Computed properties of Sc2TlO4F (C2/m)

This crystal was modelled from Bi2InO4F (C2/m; itself a constructed crystal) by replacing In by Tl, then replacing Bi by Sc.

Method
Structure relaxed by PBEsol in our DFT code. Also run on that structure: the hybrid HSE06 (VASP). Relaxed separately: the machine-learned potential SevenNet-0 and r2SCAN (our DFT code).

Computing times, on virtual CPUs of a shared AMD EPYC server
Method | k-points | One run
PBEsol (our DFT code) | 8×8×4 | 28 s on 1 CPU
r2SCAN (our DFT code) | 8×8×4 | 26 s on 1 CPU
mTASK (VASP) | 8×8×4 | not given
B3PW91 (VASP) | 4×4×2 | not given
HSE06 (VASP) | 4×4×2 | not given
SevenNet-0 | n/a | under 1 s on 1 CPU
One run is the wall time to compute the 8-atom cell from scratch, at fixed geometry with those k-points, plus any analysis of its bands, orbitals and charges, which differs between methods.

A machine-learned potential finds that this structure, once disturbed, distorts and gains at least 103 meV per atom. Spin-orbit coupling is left out of the properties listed below, though the crystal holds Tl.

Structure
The crystal is monoclinic (C2/m). Its primitive cell in extended XYZ format, in Å:
8
Lattice="5.1619 -1.5634 0.2879 5.1619 1.5634 0.2879 -2.4341 0 5.4752" pbc="T T T"
O 1.068 0 1.932
O 6.822 0 4.119
O 3.509 0 0.584
O 4.381 0 5.467
F 3.945 0 3.026
Tl 0 0 0
Sc 0.294 0 3.927
Sc 7.596 0 2.124

Sc has 2 F at 2.48 and 6 O at 2.08 to 2.27 Å; Tl has 6 O at 2.21 to 2.29 Å.

Properties
Property | PBEsol | HSE06 | SevenNet-0 | r2SCAN
Band gap (eV) | 1.66 | 3.03 | n/a | 2.12
Formation energy (eV/atom) | −2.605 | n/a | −2.558 | −2.783
Volume per atom (Å³) | 11.32 | n/a | 11.77 | 11.44
Bulk modulus (GPa) | 151 | n/a | n/a | 155
Harmonic-mean electron mass (m_e) | 0.343 | n/a | n/a | 0.375
Harmonic-mean hole mass (m_e) | 1.45 | n/a | n/a | 1.44

In PBEsol the gap is indirect; the valence edge is mainly O p; the conduction edge is mainly Tl s and O p.

Stability
At 0 K, PBEsol finds it unstable, with imaginary vibration at the zone centre (down to 166i cm⁻¹).